Relaxed structures from a DFT study of B on Al's site next to Si on Al's site in AlN (P63mc)

They can include metastable forms and reference structures, such as a clean host or a free molecule. Learned potentials proposed many of the starting structures, and made any amorphous part.

A periodic cell (Al148BN150Si, charge +1), relaxed in r2SCAN:
300
Lattice="15.5355 0 0 -7.7677 13.4541 0 0 0 14.9367" pbc="T T T"
Al 9.352 1.701 0.021
Al 0.018 1.805 0.005
Al 3.107 1.8 0
Al 6.204 1.779 0.004
Al 12.463 1.779 0.019
Al -1.557 4.477 0
Al 1.558 4.491 -0.001
Al 7.777 4.464 0.001
Al 10.871 4.465 0.005
Al 6.204 7.191 -0.001
Al 9.316 7.172 0.002
Al -4.67 9.864 0.002
Al 4.604 9.917 0.019
Al 7.755 9.871 0.007
Al -6.22 12.559 0
Al -3.121 12.572 0.006
Al 6.215 12.591 0.018
B 3.422 12.743 0.153
N 3.174 12.597 1.678
N 0.001 12.561 1.774
N 0.012 1.801 1.903
N 3.113 1.796 1.899
N 6.218 1.789 1.893
N 9.326 1.778 1.899
N 12.448 1.803 1.905
N -1.55 4.487 1.899
N 1.559 4.489 1.899
N 4.667 4.486 1.897
N 7.773 4.479 1.897
N 10.876 4.479 1.901
N -3.108 7.175 1.897
N 0.001 7.178 1.897
N 3.109 7.181 1.894
N 6.215 7.181 1.897
N 9.321 7.174 1.901
N -4.662 9.867 1.9
N -1.552 9.869 1.889
N 1.558 9.872 1.879
N 4.657 9.877 1.903
N 7.768 9.87 1.903
N -6.209 12.559 1.898
N -3.104 12.559 1.897
N 6.232 12.569 1.904
Al 1.6 11.674 2.368
Al 1.561 0.9 2.494
Al 4.659 0.9 2.494
Al 7.766 0.905 2.476
Al 10.897 0.911 2.462
Al 14.002 0.908 2.503
Al 0.006 3.595 2.493
Al 3.111 3.592 2.49
Al 6.216 3.59 2.49
Al 9.324 3.586 2.489
Al 12.436 3.597 2.497
Al -1.552 6.281 2.49
Al 1.556 6.282 2.488
Al 4.662 6.282 2.487
Al 7.767 6.278 2.488
Al 10.874 6.277 2.491
Al -3.11 8.967 2.487
Al 0.004 8.972 2.481
Al 3.106 8.97 2.484
Al 6.215 8.972 2.489
Al 9.32 8.968 2.493
Al -4.661 11.658 2.492
Al -1.56 11.652 2.472
Al 4.684 11.666 2.459
Al 7.779 11.661 2.496
N 1.573 11.687 4.293
N 1.558 0.898 4.393
N 4.664 0.898 4.388
N 7.77 0.888 4.364
N 10.883 0.887 4.356
N 13.989 0.901 4.394
N 0.003 3.591 4.393
N 3.11 3.589 4.39
N 6.218 3.585 4.388
N 9.324 3.582 4.386
N 12.43 3.588 4.393
N -1.552 6.281 4.389
N 1.556 6.283 4.388
N 4.662 6.281 4.388
N 7.767 6.277 4.389
N 10.875 6.277 4.39
N -3.105 8.972 4.385
N 0.004 8.977 4.377
N 3.109 8.974 4.378
N 6.214 8.974 4.388
N 9.321 8.97 4.392
N -4.656 11.661 4.389
N -1.537 11.667 4.363
N 4.653 11.673 4.356
N 7.77 11.662 4.393
Al 1.559 9.883 4.943
Al 0.006 1.798 4.987
Al 3.11 1.797 4.983
Al 6.217 1.792 4.977
Al 9.327 1.788 4.965
Al 12.433 1.794 4.977
Al -1.551 4.487 4.984
Al 1.557 4.489 4.98
Al 4.663 4.487 4.98
Al 7.77 4.483 4.982
Al 10.875 4.484 4.984
Al -3.107 7.176 4.98
Al 0.003 7.18 4.976
Al 3.108 7.18 4.978
Al 6.214 7.178 4.981
Al 9.321 7.174 4.982
Al -4.66 9.866 4.981
Al -1.55 9.868 4.969
Al 4.66 9.873 4.968
Al 7.768 9.867 4.984
Al -6.211 12.558 4.985
Al -3.101 12.558 4.974
Al 0.016 12.555 4.96
Al 3.11 12.561 4.97
Al 6.215 12.561 4.976
N -0.001 1.793 6.886
N 3.11 1.794 6.882
N 6.22 1.791 6.877
N 9.325 1.788 6.866
N 12.425 1.79 6.877
N -1.555 4.484 6.884
N 1.555 4.487 6.881
N 4.664 4.486 6.881
N 7.771 4.482 6.883
N 10.873 4.481 6.885
N -3.109 7.175 6.88
N 0 7.179 6.876
N 3.108 7.182 6.879
N 6.214 7.179 6.882
N 9.32 7.174 6.882
N -4.662 9.866 6.881
N -1.554 9.869 6.869
N 1.554 9.877 6.851
N 4.659 9.874 6.869
N 7.765 9.868 6.885
N -6.215 12.557 6.884
N -3.104 12.556 6.873
N 0.006 12.555 6.86
N 3.104 12.556 6.865
N 6.21 12.557 6.876
Al 1.555 0.897 7.472
Al 4.664 0.896 7.468
Al 7.773 0.895 7.465
Al 10.874 0.895 7.47
Al 13.98 0.896 7.474
Al 0.001 3.59 7.471
Al 3.109 3.59 7.47
Al 6.216 3.587 7.471
Al 9.322 3.581 7.473
Al 12.428 3.584 7.474
Al -1.554 6.28 7.468
Al 1.554 6.282 7.467
Al 4.661 6.281 7.471
Al 7.766 6.278 7.473
Al 10.873 6.277 7.471
Al -3.107 8.969 7.467
Al 0.002 8.974 7.458
Al 3.106 8.977 7.462
Al 6.209 8.973 7.472
Al 9.319 8.969 7.471
Al -4.66 11.66 7.469
Al -1.552 11.659 7.46
Al 1.554 11.658 7.463
Al 4.659 11.661 7.47
Al 7.764 11.661 7.474
N 1.553 0.897 9.373
N 4.663 0.895 9.372
N 7.773 0.896 9.37
N 10.871 0.889 9.372
N 13.976 0.894 9.38
N -0.001 3.588 9.372
N 3.108 3.589 9.37
N 6.215 3.584 9.374
N 9.321 3.573 9.381
N 12.425 3.577 9.378
N -1.557 6.276 9.37
N 1.553 6.281 9.368
N 4.659 6.28 9.373
N 7.764 6.275 9.376
N 10.871 6.273 9.373
N -3.109 8.968 9.37
N -0.002 8.971 9.363
N 3.105 8.978 9.37
N 6.203 8.975 9.378
N 9.315 8.969 9.372
N -4.664 11.66 9.372
N -1.558 11.658 9.361
N 1.548 11.656 9.356
N 4.652 11.664 9.37
N 7.758 11.663 9.379
Al -0.003 12.551 9.942
Al -0.001 1.794 9.958
Al 3.107 1.795 9.956
Al 6.217 1.791 9.958
Al 9.327 1.781 9.977
Al 12.421 1.785 9.972
Al -1.556 4.481 9.959
Al 1.553 4.486 9.956
Al 4.661 4.486 9.959
Al 7.769 4.481 9.963
Al 10.873 4.479 9.963
Al -3.11 7.172 9.958
Al -0.003 7.175 9.953
Al 3.105 7.18 9.956
Al 6.211 7.179 9.963
Al 9.318 7.174 9.96
Al -4.665 9.864 9.957
Al -1.557 9.865 9.954
Al 1.548 9.868 9.961
Al 4.653 9.878 9.974
Al 7.762 9.867 9.962
Al 3.094 12.549 9.957
Al -6.22 12.557 9.96
Al -3.11 12.554 9.956
Al 6.202 12.555 9.973
N -0.013 12.552 11.833
N -0.002 1.793 11.859
N 3.108 1.794 11.858
N 6.223 1.785 11.869
N 9.336 1.759 11.906
N 12.41 1.771 11.886
N -1.561 4.475 11.862
N 1.554 4.486 11.858
N 4.665 4.485 11.862
N 7.775 4.475 11.869
N 10.87 4.474 11.866
N -3.113 7.172 11.861
N -0.007 7.172 11.854
N 3.105 7.184 11.859
N 6.211 7.185 11.868
N 9.317 7.173 11.862
N -4.669 9.864 11.859
N -1.561 9.87 11.865
N 1.541 9.869 11.863
N 4.648 9.898 11.893
N 7.759 9.868 11.864
N 3.071 12.537 11.852
N -6.224 12.556 11.864
N -3.109 12.552 11.865
N 6.185 12.553 11.888
Al 1.553 0.898 12.446
Al 4.656 0.896 12.443
Al 7.764 0.867 12.43
Al 0.001 3.589 12.446
Al 3.107 3.59 12.446
Al 6.216 3.584 12.447
Al 12.422 3.576 12.449
Al -1.559 6.272 12.445
Al 1.551 6.281 12.443
Al 4.658 6.283 12.447
Al 7.765 6.277 12.449
Al 10.869 6.272 12.447
Al -3.116 8.967 12.443
Al -0.008 8.962 12.445
Al 3.095 8.977 12.448
Al 9.312 8.967 12.447
Al -4.669 11.656 12.444
Al -1.55 11.664 12.428
Al 7.754 11.66 12.449
Al 10.885 0.831 12.487
Al 13.987 0.899 12.454
Al 9.325 3.568 12.456
Al 6.201 8.983 12.456
Al 1.523 11.66 12.474
Al 4.607 11.696 12.485
N 1.56 0.897 14.347
N 4.661 0.896 14.344
N 0.003 3.592 14.347
N 3.112 3.59 14.346
N 6.226 3.564 14.348
N -1.564 6.268 14.346
N 1.553 6.284 14.344
N 4.658 6.285 14.347
N 10.866 6.263 14.35
N -3.11 8.979 14.346
N -0.017 8.952 14.343
N 3.085 8.998 14.346
N 9.308 8.97 14.35
N -4.658 11.659 14.347
N 7.767 0.772 14.374
N 14.004 0.908 14.353
N 9.331 3.508 14.36
N 12.417 3.558 14.351
N 7.762 6.27 14.351
N 6.174 9.014 14.359
N -1.498 11.714 14.375
N 1.373 11.665 14.354
N 7.74 11.666 14.351
N 4.493 11.818 14.45
N 10.935 0.682 14.45
Al 4.667 4.486 14.934
Al -3.113 7.171 14.934
Al -0.007 7.165 14.934
Al 3.102 7.189 14.932
Al -1.549 9.855 14.934
Al 1.521 9.883 14.919
Si 0.001 12.526 14.92

A periodic cell (Al148BN150Si, net moment 1 μB), relaxed in r2SCAN:
300
Lattice="15.5355 0 0 -7.7677 13.4541 0 0 0 14.9367" pbc="T T T"
Al 9.362 1.684 0.011
Al 12.465 1.71 0.043
Al 0.025 1.809 0.002
Al 3.108 1.802 0.002
Al 6.204 1.775 0.003
Al 10.878 4.446 0.005
Al -1.562 4.463 0.002
Al 1.56 4.493 0
Al 7.78 4.46 0.001
Al -0.013 7.155 -0.001
Al 6.204 7.194 -0.001
Al 9.314 7.17 0.002
Al -4.677 9.864 0.003
Al 4.601 9.933 0.009
Al 7.744 9.885 0.006
Al -6.236 12.562 0.002
Al -3.14 12.574 0.009
Al 6.16 12.626 0.042
B 3.715 12.904 0.241
N 3.197 12.608 1.726
N -0.01 12.56 1.77
N 0.015 1.803 1.905
N 3.114 1.799 1.902
N 6.218 1.79 1.895
N 9.332 1.774 1.898
N 12.457 1.822 1.939
N -1.546 4.491 1.904
N 1.561 4.491 1.902
N 4.668 4.487 1.898
N 7.774 4.478 1.899
N 10.876 4.481 1.904
N -3.109 7.175 1.899
N 0.001 7.177 1.9
N 3.11 7.182 1.896
N 6.216 7.181 1.899
N 9.32 7.174 1.902
N -4.663 9.866 1.902
N -1.555 9.868 1.888
N 1.556 9.868 1.876
N 4.659 9.883 1.903
N 7.77 9.869 1.906
N -6.203 12.561 1.904
N -3.108 12.561 1.901
N 6.255 12.567 1.938
Al 1.616 11.685 2.338
Al 1.56 0.9 2.495
Al 4.66 0.9 2.494
Al 7.772 0.901 2.468
Al 10.911 0.906 2.473
Al 14 0.907 2.509
Al 0.007 3.595 2.493
Al 3.112 3.593 2.491
Al 6.218 3.589 2.489
Al 9.327 3.579 2.484
Al 12.438 3.603 2.502
Al -1.551 6.282 2.49
Al 1.557 6.285 2.488
Al 4.662 6.284 2.486
Al 7.767 6.277 2.487
Al 10.873 6.275 2.489
Al -3.11 8.967 2.486
Al 0.006 8.974 2.476
Al 3.109 8.978 2.477
Al 6.212 8.977 2.485
Al 9.318 8.967 2.491
Al -4.661 11.659 2.493
Al -1.56 11.653 2.468
Al 4.69 11.68 2.472
Al 7.786 11.66 2.502
N 1.573 11.687 4.286
N 1.56 0.899 4.396
N 4.665 0.898 4.389
N 7.77 0.888 4.361
N 10.883 0.895 4.372
N 13.994 0.904 4.405
N 0.005 3.593 4.395
N 3.112 3.591 4.391
N 6.218 3.585 4.388
N 9.324 3.583 4.385
N 12.432 3.598 4.402
N -1.551 6.284 4.391
N 1.557 6.284 4.388
N 4.662 6.281 4.388
N 7.768 6.277 4.389
N 10.875 6.279 4.391
N -3.105 8.972 4.386
N 0.004 8.977 4.375
N 3.11 8.975 4.376
N 6.216 8.972 4.388
N 9.323 8.968 4.393
N -4.654 11.66 4.392
N -1.538 11.667 4.362
N 4.661 11.669 4.373
N 7.779 11.658 4.402
Al 1.56 9.888 4.935
Al 0.008 1.799 4.988
Al 3.111 1.797 4.982
Al 6.22 1.791 4.974
Al 9.328 1.788 4.964
Al 12.435 1.798 4.976
Al -1.55 4.49 4.985
Al 1.558 4.491 4.98
Al 4.665 4.488 4.98
Al 7.772 4.483 4.979
Al 10.875 4.485 4.984
Al -3.107 7.176 4.98
Al 0.004 7.183 4.974
Al 3.109 7.183 4.975
Al 6.215 7.179 4.979
Al 9.321 7.174 4.982
Al -4.66 9.865 4.981
Al -1.549 9.868 4.966
Al 4.662 9.873 4.968
Al 7.769 9.866 4.984
Al -6.208 12.558 4.987
Al -3.099 12.558 4.973
Al 0.021 12.554 4.952
Al 3.111 12.561 4.962
Al 6.22 12.56 4.976
N 1.553 9.876 6.846
N 0.003 1.796 6.887
N 3.112 1.795 6.882
N 6.219 1.791 6.874
N 9.322 1.79 6.866
N 12.426 1.792 6.878
N -1.553 4.486 6.884
N 1.557 4.488 6.88
N 4.664 4.486 6.881
N 7.77 4.482 6.882
N 10.872 4.483 6.885
N -3.109 7.175 6.881
N 0 7.179 6.876
N 3.108 7.181 6.876
N 6.215 7.177 6.881
N 9.32 7.174 6.883
N -4.662 9.866 6.882
N -1.555 9.868 6.867
N 4.66 9.87 6.87
N 7.766 9.866 6.885
N -6.213 12.557 6.885
N -3.104 12.556 6.872
N 0.005 12.554 6.855
N 3.103 12.556 6.861
N 6.213 12.557 6.877
Al 1.556 0.897 7.472
Al 4.664 0.896 7.467
Al 7.773 0.894 7.461
Al 10.874 0.893 7.465
Al 13.98 0.896 7.471
Al 0.002 3.591 7.471
Al 3.109 3.59 7.47
Al 6.217 3.586 7.47
Al 9.322 3.581 7.473
Al 12.428 3.585 7.472
Al -1.554 6.28 7.47
Al 1.555 6.283 7.466
Al 4.661 6.282 7.47
Al 7.766 6.278 7.473
Al 10.873 6.276 7.474
Al -3.107 8.969 7.468
Al 0.003 8.976 7.456
Al 3.105 8.978 7.459
Al 6.21 8.973 7.472
Al 9.318 8.968 7.473
Al -4.66 11.66 7.47
Al -1.551 11.659 7.457
Al 1.555 11.659 7.459
Al 4.658 11.662 7.465
Al 7.764 11.661 7.472
N 1.555 0.896 9.37
N 4.663 0.895 9.37
N 7.77 0.895 9.363
N 10.869 0.888 9.365
N 13.978 0.895 9.373
N 0 3.59 9.369
N 3.108 3.589 9.37
N 6.215 3.584 9.373
N 9.321 3.575 9.378
N 12.425 3.579 9.374
N -1.558 6.275 9.371
N 1.553 6.281 9.367
N 4.659 6.28 9.371
N 7.764 6.275 9.375
N 10.871 6.272 9.375
N -3.111 8.967 9.371
N -0.005 8.97 9.36
N 3.103 8.976 9.364
N 6.205 8.974 9.376
N 9.315 8.968 9.374
N -4.666 11.66 9.372
N -1.561 11.657 9.357
N 1.545 11.655 9.351
N 4.651 11.662 9.363
N 7.759 11.662 9.374
Al -0.005 12.551 9.94
Al -0.001 1.795 9.953
Al 3.106 1.795 9.957
Al 6.217 1.79 9.959
Al 9.326 1.78 9.973
Al 12.419 1.782 9.97
Al -1.558 4.479 9.962
Al 1.553 4.487 9.957
Al 4.661 4.486 9.96
Al 7.77 4.48 9.964
Al 10.874 4.476 9.967
Al -3.111 7.171 9.961
Al -0.004 7.175 9.955
Al 3.105 7.182 9.957
Al 6.211 7.18 9.964
Al 9.318 7.173 9.964
Al -4.667 9.864 9.96
Al -1.557 9.865 9.957
Al 1.547 9.868 9.961
Al 4.653 9.877 9.97
Al 7.76 9.869 9.966
Al 3.093 12.548 9.961
Al -6.223 12.557 9.963
Al -3.111 12.554 9.957
Al 6.2 12.555 9.97
N 0.005 1.798 11.847
N -0.023 12.553 11.824
N 3.108 1.795 11.857
N 6.22 1.785 11.867
N 9.327 1.763 11.89
N 12.41 1.768 11.872
N -1.563 4.471 11.863
N 1.555 4.487 11.857
N 4.665 4.485 11.862
N 7.774 4.475 11.868
N 10.871 4.469 11.87
N -3.115 7.17 11.863
N -0.01 7.168 11.854
N 3.105 7.182 11.858
N 6.212 7.183 11.867
N 9.317 7.172 11.865
N -4.671 9.864 11.861
N -1.564 9.869 11.866
N 1.539 9.862 11.855
N 4.648 9.888 11.878
N 7.757 9.871 11.867
N 3.066 12.533 11.851
N -6.229 12.557 11.865
N -3.116 12.552 11.864
N 6.184 12.554 11.872
Al 1.551 0.899 12.447
Al 4.655 0.895 12.445
Al 7.765 0.864 12.432
Al 13.99 0.901 12.446
Al 0.001 3.587 12.448
Al 3.107 3.59 12.447
Al 6.217 3.583 12.448
Al -1.561 6.267 12.449
Al 1.55 6.282 12.445
Al 4.657 6.283 12.449
Al -3.119 8.965 12.447
Al -0.009 8.961 12.45
Al 3.094 8.98 12.449
Al -4.676 11.658 12.448
Al -1.555 11.664 12.433
Al 10.877 0.831 12.496
Al 9.324 3.562 12.459
Al 12.423 3.56 12.465
Al 7.764 6.275 12.452
Al 10.868 6.266 12.452
Al 6.198 8.984 12.458
Al 9.308 8.969 12.452
Al 1.515 11.657 12.484
Al 4.606 11.688 12.495
Al 7.741 11.668 12.465
N 1.568 0.901 14.348
N 4.655 0.898 14.346
N 14.043 0.93 14.324
N 0.011 3.599 14.348
N 3.114 3.593 14.347
N 6.225 3.563 14.349
N -1.569 6.258 14.348
N 1.553 6.282 14.345
N 4.658 6.284 14.348
N -0.034 8.929 14.344
N -3.119 8.974 14.348
N 3.078 8.991 14.345
N 1.265 11.603 14.321
N -4.672 11.659 14.349
N 10.92 0.733 14.413
N 7.751 0.766 14.372
N 9.325 3.507 14.36
N 12.424 3.538 14.364
N 7.76 6.267 14.353
N 10.864 6.256 14.353
N 6.174 9.007 14.359
N 9.302 8.97 14.353
N -1.541 11.713 14.377
N 7.729 11.68 14.364
N 4.541 11.773 14.412
Al 4.668 4.487 14.935
Al -3.115 7.165 14.935
Al 3.101 7.192 14.932
Al -1.555 9.854 14.93
Al 1.507 9.876 14.913
Si -0.025 12.513 14.911

A periodic cell (Al148BN150Si, charge -1), relaxed in r2SCAN:
300
Lattice="15.5355 0 0 -7.7677 13.4541 0 0 0 14.9367" pbc="T T T"
Al 9.362 1.681 0.002
Al 3.111 1.803 0.004
Al 6.203 1.773 0.005
Al -1.572 4.441 0.003
Al 10.888 4.424 0.005
Al 1.562 4.496 0.003
Al 4.67 4.487 -0.001
Al 7.781 4.461 0.002
Al -0.017 7.149 0
Al -3.117 7.159 -0.001
Al 6.205 7.195 0
Al 9.313 7.169 0.002
Al -4.683 9.866 0.004
Al 4.598 9.935 -0.001
Al 7.73 9.905 0.007
Al -6.26 12.564 0.003
Al -3.148 12.574 0.01
Al 12.471 1.571 0.081
Al 6.042 12.7 0.08
B 3.866 12.991 0.267
N -0.015 12.559 1.771
N 3.189 12.604 1.759
N 0.018 1.805 1.906
N 3.116 1.801 1.905
N 6.217 1.791 1.898
N 9.332 1.775 1.898
N -1.543 4.496 1.909
N 1.564 4.492 1.905
N 4.669 4.487 1.9
N 7.773 4.478 1.901
N 10.873 4.485 1.907
N -3.109 7.175 1.901
N 0.001 7.177 1.902
N 3.11 7.18 1.899
N 6.215 7.18 1.901
N 9.32 7.173 1.903
N -4.663 9.866 1.904
N -1.557 9.867 1.89
N 1.554 9.865 1.877
N 4.659 9.883 1.902
N 7.772 9.864 1.91
N -6.197 12.562 1.908
N -3.108 12.562 1.903
N 12.46 1.844 1.984
N 6.275 12.559 1.985
Al 1.624 11.69 2.332
Al 1.558 0.9 2.493
Al 4.661 0.9 2.494
Al 7.776 0.9 2.464
Al 10.92 0.898 2.471
Al 13.995 0.904 2.516
Al 0.005 3.594 2.492
Al 3.112 3.594 2.491
Al 6.219 3.589 2.488
Al 9.33 3.575 2.482
Al 12.438 3.611 2.506
Al -1.55 6.282 2.489
Al 1.557 6.286 2.488
Al 4.663 6.285 2.486
Al 7.767 6.277 2.487
Al 10.871 6.275 2.488
Al -3.111 8.967 2.486
Al 0.007 8.975 2.475
Al 3.111 8.982 2.473
Al 6.21 8.982 2.483
Al 9.317 8.966 2.49
Al -4.661 11.66 2.493
Al -1.559 11.654 2.467
Al 4.686 11.692 2.469
Al 7.794 11.656 2.506
N 1.567 11.683 4.29
N 1.563 0.899 4.397
N 4.666 0.898 4.39
N 7.769 0.888 4.361
N 10.88 0.898 4.38
N 13.999 0.907 4.417
N 0.006 3.596 4.397
N 3.113 3.591 4.392
N 6.218 3.586 4.389
N 9.323 3.585 4.386
N 12.432 3.61 4.412
N -1.551 6.288 4.392
N 1.557 6.285 4.39
N 4.663 6.28 4.389
N 7.768 6.277 4.391
N 10.874 6.282 4.392
N -3.105 8.972 4.387
N 0.002 8.977 4.375
N 3.109 8.974 4.376
N 6.217 8.971 4.388
N 9.325 8.966 4.394
N -4.65 11.659 4.393
N -1.539 11.666 4.362
N 4.662 11.665 4.382
N 7.79 11.652 4.412
Al 1.559 9.889 4.933
Al 0.01 1.801 4.988
Al 3.112 1.797 4.981
Al 6.221 1.791 4.972
Al 9.328 1.789 4.962
Al 12.434 1.803 4.966
Al -1.549 4.494 4.986
Al 1.558 4.491 4.979
Al 4.665 4.488 4.98
Al 7.772 4.483 4.978
Al 10.874 4.488 4.984
Al -3.107 7.177 4.98
Al 0.003 7.184 4.975
Al 3.109 7.184 4.973
Al 6.216 7.18 4.978
Al 9.322 7.175 4.982
Al -4.66 9.865 4.982
Al -1.549 9.869 4.966
Al 4.662 9.874 4.965
Al 7.771 9.864 4.985
Al -6.205 12.558 4.987
Al -3.098 12.557 4.973
Al 0.021 12.553 4.95
Al 3.111 12.561 4.954
Al 6.224 12.558 4.965
N 1.552 9.874 6.845
N 0.007 1.799 6.887
N 3.114 1.796 6.881
N 6.218 1.792 6.872
N 9.319 1.793 6.864
N 12.426 1.795 6.872
N -1.551 4.489 6.884
N 1.558 4.49 6.879
N 4.665 4.486 6.881
N 7.769 4.484 6.881
N 10.87 4.485 6.885
N -3.11 7.176 6.883
N 0 7.18 6.877
N 3.108 7.18 6.875
N 6.215 7.176 6.88
N 9.32 7.174 6.885
N -4.662 9.865 6.884
N -1.556 9.868 6.868
N 4.661 9.867 6.868
N 7.768 9.863 6.885
N -6.209 12.558 6.885
N -3.104 12.556 6.873
N 0.003 12.554 6.854
N 3.101 12.555 6.856
N 6.215 12.556 6.872
Al 1.558 0.897 7.47
Al 4.665 0.896 7.467
Al 7.773 0.894 7.459
Al 10.874 0.894 7.456
Al 13.98 0.896 7.461
Al 0.002 3.594 7.469
Al 3.11 3.591 7.469
Al 6.217 3.586 7.47
Al 9.322 3.582 7.472
Al 12.428 3.585 7.467
Al -1.554 6.28 7.473
Al 1.555 6.284 7.467
Al 4.661 6.283 7.469
Al 7.766 6.278 7.474
Al 10.873 6.276 7.477
Al -3.107 8.969 7.471
Al 0.003 8.976 7.457
Al 3.104 8.978 7.456
Al 6.21 8.972 7.471
Al 9.318 8.968 7.476
Al -4.66 11.66 7.473
Al -1.551 11.659 7.459
Al 1.555 11.659 7.454
Al 4.658 11.662 7.455
Al 7.765 11.661 7.467
N 1.542 11.653 9.345
N 1.559 0.894 9.364
N 4.663 0.894 9.37
N 7.767 0.894 9.358
N 10.867 0.889 9.353
N 13.98 0.896 9.361
N 0 3.595 9.363
N 3.108 3.589 9.369
N 6.214 3.584 9.372
N 9.32 3.578 9.374
N 12.425 3.58 9.367
N -1.559 6.275 9.373
N 1.552 6.282 9.366
N 4.659 6.28 9.37
N 7.764 6.275 9.375
N 10.87 6.272 9.378
N -3.112 8.967 9.373
N -0.006 8.97 9.361
N 3.1 8.974 9.359
N 6.208 8.972 9.372
N 9.314 8.968 9.377
N -4.667 11.659 9.374
N -1.563 11.656 9.358
N 4.65 11.661 9.351
N 7.76 11.661 9.367
Al 0.002 1.796 9.942
Al -0.004 12.551 9.941
Al 3.106 1.794 9.958
Al 6.218 1.789 9.96
Al 9.325 1.781 9.966
Al 12.419 1.781 9.962
Al -1.561 4.475 9.966
Al 1.552 4.487 9.958
Al 4.661 4.486 9.96
Al 7.771 4.48 9.965
Al 10.877 4.473 9.972
Al -3.112 7.17 9.966
Al -0.005 7.174 9.958
Al 3.104 7.183 9.958
Al 6.211 7.181 9.965
Al 9.318 7.173 9.969
Al -4.668 9.865 9.965
Al -1.558 9.865 9.96
Al 1.548 9.869 9.962
Al 4.652 9.876 9.964
Al 7.758 9.873 9.971
Al 3.093 12.548 9.955
Al -6.228 12.556 9.966
Al -3.113 12.554 9.96
Al 6.198 12.555 9.963
N 0.018 1.805 11.823
N 3.063 12.532 11.835
N -0.025 12.554 11.822
N 3.11 1.796 11.856
N 6.218 1.785 11.867
N 9.317 1.77 11.873
N 12.409 1.765 11.853
N -1.566 4.466 11.866
N 1.556 4.488 11.856
N 4.665 4.485 11.861
N 7.772 4.477 11.867
N 10.874 4.465 11.873
N -3.116 7.168 11.866
N -0.012 7.166 11.856
N 3.104 7.179 11.857
N 6.212 7.181 11.866
N 9.317 7.172 11.868
N -4.673 9.864 11.864
N -1.566 9.868 11.868
N 1.538 9.861 11.854
N 4.648 9.877 11.862
N 7.754 9.876 11.87
N -6.235 12.557 11.867
N -3.119 12.552 11.866
N 6.18 12.556 11.853
Al 1.548 0.901 12.449
Al 4.654 0.895 12.447
Al 7.767 0.865 12.433
Al 13.999 0.906 12.429
Al 0.001 3.584 12.449
Al 3.106 3.59 12.448
Al 6.217 3.582 12.449
Al 1.55 6.281 12.448
Al 4.657 6.284 12.45
Al -1.555 11.665 12.438
Al 10.87 0.834 12.494
Al 12.423 3.539 12.489
Al 9.324 3.56 12.46
Al -1.563 6.26 12.454
Al 7.763 6.275 12.455
Al 10.868 6.26 12.458
Al -3.121 8.964 12.451
Al -0.008 8.961 12.454
Al 3.096 8.981 12.451
Al 6.195 8.985 12.46
Al 9.302 8.972 12.458
Al -4.684 11.659 12.453
Al 1.521 11.661 12.49
Al 4.603 11.681 12.493
Al 7.723 11.678 12.488
N 1.583 0.905 14.348
N 4.655 0.899 14.347
N 14.104 0.965 14.272
N 0.022 3.609 14.348
N 3.116 3.594 14.349
N 6.223 3.563 14.35
N 1.553 6.281 14.347
N 4.658 6.281 14.349
N -0.039 8.923 14.346
N 3.072 8.977 14.345
N 1.24 11.589 14.316
N 10.863 0.749 14.37
N 7.735 0.765 14.372
N 9.316 3.512 14.36
N 12.426 3.507 14.38
N 10.863 6.249 14.357
N -1.572 6.25 14.352
N 7.759 6.267 14.355
N -3.123 8.971 14.351
N 6.174 8.997 14.358
N 9.295 8.972 14.357
N -4.681 11.66 14.353
N -1.553 11.711 14.379
N 4.525 11.716 14.37
N 7.703 11.697 14.38
Al 0.038 1.817 14.932
Al 3.099 7.19 14.934
Al -1.557 9.853 14.93
Al 1.507 9.875 14.913
Si -0.031 12.512 14.911
